Relaxed point defects in Zr4AlC2 (Cmcm)

Each is one defect in a periodic cell, named by the atoms that it adds and removes. Nearby atoms may have rearranged, and its site needn't be the most stable one. Unless it was free, the lattice is the bulk crystal's, which may come from another functional.

One C vacancy (Al10C19Zr40), relaxed in r2SCAN:
69
Lattice="-8.5615 -5.7124 0 17.123 0 0 0 0 11.9821" pbc="T T T"
Zr -5.149 -5.706 0.001
Zr 5.149 -5.706 0.001
Zr 0 -0.006 0.022
C -1.71 -1.556 0.723
C 1.71 -1.556 0.723
C 5.147 -1.537 0.712
C 11.975 -1.537 0.712
Zr -3.432 -2.971 1.258
Zr 0 -2.993 1.255
Zr 3.432 -2.971 1.258
Zr 6.801 -3.026 1.266
Zr 10.322 -3.026 1.266
Al -5.124 -4.469 2.996
Al -1.705 -4.457 2.984
Al 1.705 -4.457 2.984
Al 5.124 -4.469 2.996
Al 8.561 -4.438 2.967
Zr 1.703 -0.913 2.994
Zr 5.16 -0.92 2.993
Zr 11.963 -0.92 2.993
Zr 15.419 -0.913 2.994
Zr 8.561 -0.934 3.101
Zr -3.422 -2.98 4.728
Zr 0 -2.992 4.725
Zr 3.422 -2.98 4.728
Zr 6.845 -2.999 4.739
Zr 10.277 -2.999 4.739
C -1.714 -1.558 5.275
C 1.714 -1.558 5.275
C 5.135 -1.564 5.275
C 8.561 -1.57 5.279
C 11.988 -1.564 5.275
Zr 0 -0.006 5.992
Zr 3.433 0 5.994
Zr 6.853 -0.003 6.004
Zr 10.27 -0.003 6.004
Zr 13.69 0 5.994
C -3.426 -4.155 6.704
C 0 -4.153 6.714
C 3.426 -4.155 6.704
C 6.849 -4.162 6.715
C 10.274 -4.162 6.715
Zr -1.711 -2.728 7.248
Zr 1.711 -2.728 7.248
Zr 5.141 -2.729 7.253
Zr 8.561 -2.737 7.266
Zr 11.982 -2.729 7.253
Zr -6.854 -4.799 8.995
Zr -3.419 -4.791 8.98
Zr 0 -4.784 8.997
Zr 3.419 -4.791 8.98
Zr 6.854 -4.799 8.995
Al 0 -1.258 8.986
Al 3.426 -1.254 8.983
Al 6.864 -1.253 8.994
Al 10.259 -1.253 8.994
Al 13.697 -1.254 8.983
Zr 8.561 -2.796 10.716
Zr -1.708 -2.704 10.723
Zr 1.708 -2.704 10.723
Zr 5.137 -2.719 10.72
Zr 11.986 -2.719 10.72
C -3.429 -4.161 11.264
C 0 -4.197 11.282
C 3.429 -4.161 11.264
C 6.845 -4.163 11.266
C 10.278 -4.163 11.266
Zr -1.817 -5.641 11.927
Zr 1.817 -5.641 11.927
